Relaxed surfaces of H3Os2V2 (Pbam)

Miller indices refer to the conventional cell with roughly a = 4.4 Å, b = 9.6 Å, c = 2.8 Å. A slab's termination, or an adsorbate's site, needn't be the most stable one. Unless it was free, the lattice is the bulk crystal's, which may come from another functional.

A (010) slab (12 H, 8 Os and 8 V atoms), relaxed in r2SCAN:
28
Lattice="2.8051 0 0 0 4.433 0 0 0 33.7211" pbc="T T F"
H 0 4.298 7.489
V 1.403 3.219 8.272
Os 0 1.161 8.789
H 1.403 0.173 9.55
Os 0 3.271 10.477
V 1.403 1.155 11.19
H 0 0.028 12.031
H 0 2.228 12.12
V 1.403 3.379 12.908
Os 0 1.082 13.627
H 1.403 2.214 14.457
Os 0 3.353 15.292
V 1.403 1.061 16.018
H 0 2.192 16.838
H 0 4.409 16.883
V 1.403 3.277 17.703
Os 0 1.136 18.429
H 1.403 4.43 19.264
Os 0 3.298 20.094
V 1.403 1.162 20.813
H 0 0.012 21.601
H 0 2.244 21.69
V 1.403 3.371 22.531
Os 0 1.055 23.244
H 1.403 2.39 24.171
Os 0 3.377 24.932
V 1.403 1.002 25.45
H 0 2.082 26.232

A (010) slab (12 H, 8 Os and 8 V atoms), relaxed in r2SCAN with the first 14 atoms held:
28
Lattice="2.8051 0 0 0 4.433 0 0 0 32.9467" pbc="T T F"
H 0 0.025 12.082
H 0 2.242 12.127
V 1.403 3.372 12.946
Os 0 1.082 13.673
H 1.403 2.217 14.505
Os 0 3.351 15.337
V 1.403 1.061 16.064
H 0 2.191 16.883
H 0 4.408 16.928
V 1.403 3.278 17.748
Os 0 1.134 18.474
H 1.403 0 19.306
Os 0 3.299 20.138
V 1.403 1.156 20.865
H 0 2.156 7.394
H 0 4.363 7.468
V 1.403 3.248 8.335
Os 0 1.112 8.772
H 1.403 0.237 9.611
Os 0 3.291 10.52
V 1.403 1.154 11.263
H 0 0.016 21.657
H 0 2.254 21.72
V 1.403 3.37 22.581
Os 0 1.072 23.286
H 1.403 2.444 24.246
Os 0 3.398 24.986
V 1.403 1.012 25.472

A (021) slab (30 H, 20 Os and 20 V atoms), relaxed in r2SCAN:
70
Lattice="4.433 0 0 0 11.1217 0 0 0 25.8308" pbc="T T F"
H 3.255 1.018 6.384
H 3.394 6.578 6.384
H 0.967 2.238 6.998
H 2.204 4.48 6.975
H 1.25 7.799 6.998
H 0.013 10.041 6.975
V 3.489 2.687 7.484
V 3.161 8.248 7.484
Os 3.402 5.493 7.707
Os 3.248 11.054 7.707
Os 1.085 1.89 8.632
Os 1.132 7.451 8.632
V 1.093 4.653 8.707
V 1.124 10.214 8.707
Os 3.336 3.381 9.711
Os 3.313 8.942 9.711
V 3.404 0.773 9.89
V 3.245 6.334 9.89
H 1.904 1.913 10.342
H 0.312 7.474 10.342
H 2.224 4.686 10.524
H 4.398 4.746 10.535
H 4.426 10.247 10.524
H 2.251 10.307 10.535
Os 1.101 0.553 11.241
Os 1.115 6.114 11.241
V 1.074 3.352 11.269
V 1.142 8.913 11.269
Os 3.347 2.035 12.151
V 3.286 4.78 12.178
Os 3.303 7.595 12.151
V 3.363 10.341 12.178
H 2.217 0.609 12.915
H 2.199 3.362 12.909
H 4.416 3.416 12.922
H 0 6.169 12.915
H 0.018 8.923 12.909
H 2.234 8.976 12.922
V 1.07 1.998 13.653
Os 1.13 4.743 13.68
V 1.147 7.559 13.653
Os 1.086 10.304 13.68
Os 3.332 0.664 14.59
V 3.291 3.426 14.562
Os 3.318 6.225 14.59
V 3.359 8.987 14.562
H 2.182 2.032 15.296
H 0.007 2.091 15.307
H 0.035 7.593 15.296
H 2.209 7.652 15.307
H 4.121 4.865 15.489
H 2.529 10.425 15.489
V 1.029 0.444 15.941
V 1.188 6.005 15.941
Os 1.12 3.397 16.12
Os 1.097 8.957 16.12
V 3.31 2.125 17.124
V 3.34 7.686 17.124
Os 3.301 4.888 17.198
Os 3.348 10.449 17.198
Os 1.185 1.285 18.124
Os 1.031 6.846 18.124
V 1.272 4.091 18.347
V 0.944 9.652 18.347
H 3.183 4.54 18.833
H 3.466 10.101 18.833
H 4.42 2.298 18.856
H 2.229 7.859 18.856
H 1.178 0.2 19.447
H 1.039 5.76 19.447

A (100) slab (36 H, 24 Os and 24 V atoms), relaxed in r2SCAN:
84
Lattice="5.6101 0 0 0 9.6031 0 0 0 27.9094" pbc="T T F"
H 0.022 2.458 7.408
H 2.783 2.458 7.408
H 4.208 4.676 7.521
V 1.403 1.595 8.43
V 4.208 1.565 8.412
Os 0.04 3.982 8.438
Os 2.765 3.982 8.438
V 1.403 6.231 8.539
V 4.208 6.289 8.527
Os 0.012 8.73 8.523
Os 2.793 8.73 8.523
H 2.808 7.169 9.438
H 5.607 7.169 9.438
H 4.208 9.542 9.365
H 1.403 9.569 9.39
H 2.815 2.334 9.527
H 5.6 2.334 9.527
V 4.208 3.25 10.521
Os 2.809 0.85 10.641
Os 5.606 0.85 10.641
V 1.403 3.233 10.561
Os 0 5.631 10.583
Os 2.805 5.631 10.583
V 1.403 8.024 10.681
V 4.208 8.015 10.66
H 2.809 2.419 11.718
H 5.606 2.419 11.718
H 1.403 4.758 11.818
H 4.208 4.764 11.813
H 2.809 7.184 11.77
H 5.606 7.184 11.77
V 1.403 1.554 12.798
V 4.208 1.551 12.798
Os 2.806 8.777 12.811
Os 5.609 8.777 12.811
Os 2.807 3.962 12.875
Os 5.608 3.962 12.875
V 1.403 6.361 12.893
V 4.208 6.36 12.906
H 2.808 2.369 13.931
H 5.608 2.369 13.931
H 4.208 0.003 13.959
H 0.003 7.234 13.978
H 2.802 7.234 13.978
H 1.403 9.6 13.95
V 1.403 3.243 15.004
V 4.208 3.243 15.017
Os 0.002 5.641 15.035
Os 2.803 5.641 15.035
Os 0.001 0.826 15.098
Os 2.804 0.826 15.098
V 4.208 8.049 15.111
V 1.403 8.052 15.111
H 0.004 2.419 16.139
H 2.801 2.419 16.139
H 1.403 4.839 16.097
H 4.208 4.845 16.092
H 0.004 7.184 16.191
H 2.801 7.184 16.191
V 1.403 1.588 17.25
V 4.208 1.579 17.228
Os 0 3.972 17.326
Os 2.805 3.972 17.326
V 4.208 6.371 17.348
Os 0.004 8.753 17.269
Os 2.801 8.753 17.269
V 1.403 6.353 17.388
H 0.01 7.269 18.382
H 2.795 7.269 18.382
H 4.208 0.034 18.519
H 1.403 0.061 18.544
H 0.003 2.434 18.472
H 2.802 2.434 18.472
Os 2.817 0.874 19.386
Os 5.598 0.874 19.386
V 1.403 3.314 19.382
V 4.208 3.373 19.37
Os 2.845 5.621 19.471
Os 5.57 5.621 19.471
V 1.403 8.038 19.497
V 4.208 8.008 19.48
H 1.403 4.927 20.389
H 2.827 7.145 20.501
H 5.588 7.145 20.501

A (121) slab (30 H, 20 Os and 20 V atoms), relaxed in r2SCAN with the first 28 atoms held:
70
Lattice="5.246 0 0 -2.2462 10.7095 0 0 0 24.308" pbc="T T F"
H 0.725 3.337 10.647
H 1.496 5.988 10.65
H 2.267 8.639 10.652
V 4.266 3.814 11.531
Os -0.212 6.478 11.537
Os 3.578 1.111 11.562
V 0.6 9.147 11.576
H 1.869 0.108 11.712
H 2.598 2.771 11.69
H -1.105 8.155 11.734
V 0.893 1.78 11.848
Os 1.705 4.449 11.888
V 2.473 7.112 11.894
Os 3.161 9.816 11.863
H 4.471 2.287 12.773
H -0.004 4.938 12.775
H 0.768 7.59 12.777
Os 2.078 0.061 13.687
V 2.766 2.765 13.656
Os 3.534 5.428 13.662
V -0.9 8.097 13.702
H 1.098 1.722 13.816
H -1.877 9.769 13.838
H 2.641 7.105 13.86
V 4.639 0.73 13.974
Os 0.205 3.399 14.013
V 0.973 6.063 14.019
Os 1.661 8.766 13.988
H 0.683 2.056 6.239
H 0.682 4.371 6.441
H 3.075 6.977 6.562
H 1.852 10.335 6.719
Os 1.485 3.099 7.335
V 0.58 0.584 7.432
V 1.541 5.914 7.437
Os 2.821 8.781 7.365
Os 3.083 1.02 7.628
V 4.221 3.932 7.662
Os -0.829 6.709 7.725
V 0.366 9.096 7.679
H 2.345 4.357 8.349
H -1.485 9.767 8.545
Os -0.159 2.164 9.339
V 0.517 4.842 9.399
Os 1.292 7.515 9.404
V 2.1 10.168 9.538
H 4.087 3.817 9.568
H 0.387 9.192 9.644
Os 1.673 0.14 9.73
H 3.537 1.2 9.677
V 2.382 2.816 9.686
Os 3.209 5.489 9.733
V -1.322 8.15 9.764
H 2.903 1.092 14.927
H -0.898 6.457 14.962
Os 2.233 4.217 15.734
V 1.204 1.876 15.784
V 2.538 7.194 15.769
Os -1.768 9.872 15.84
V -0.412 4.964 15.971
Os -0.019 7.711 15.984
V 0.807 10.142 16.03
Os 4.083 1.887 16.082
H 3.017 5.501 16.701
H 3.511 3.506 16.784
H 0.964 3.73 16.835
H 0.84 6.483 16.81
H 2.395 9.145 16.954
H -0.851 10.357 17.17
H 3.296 1.008 17.318
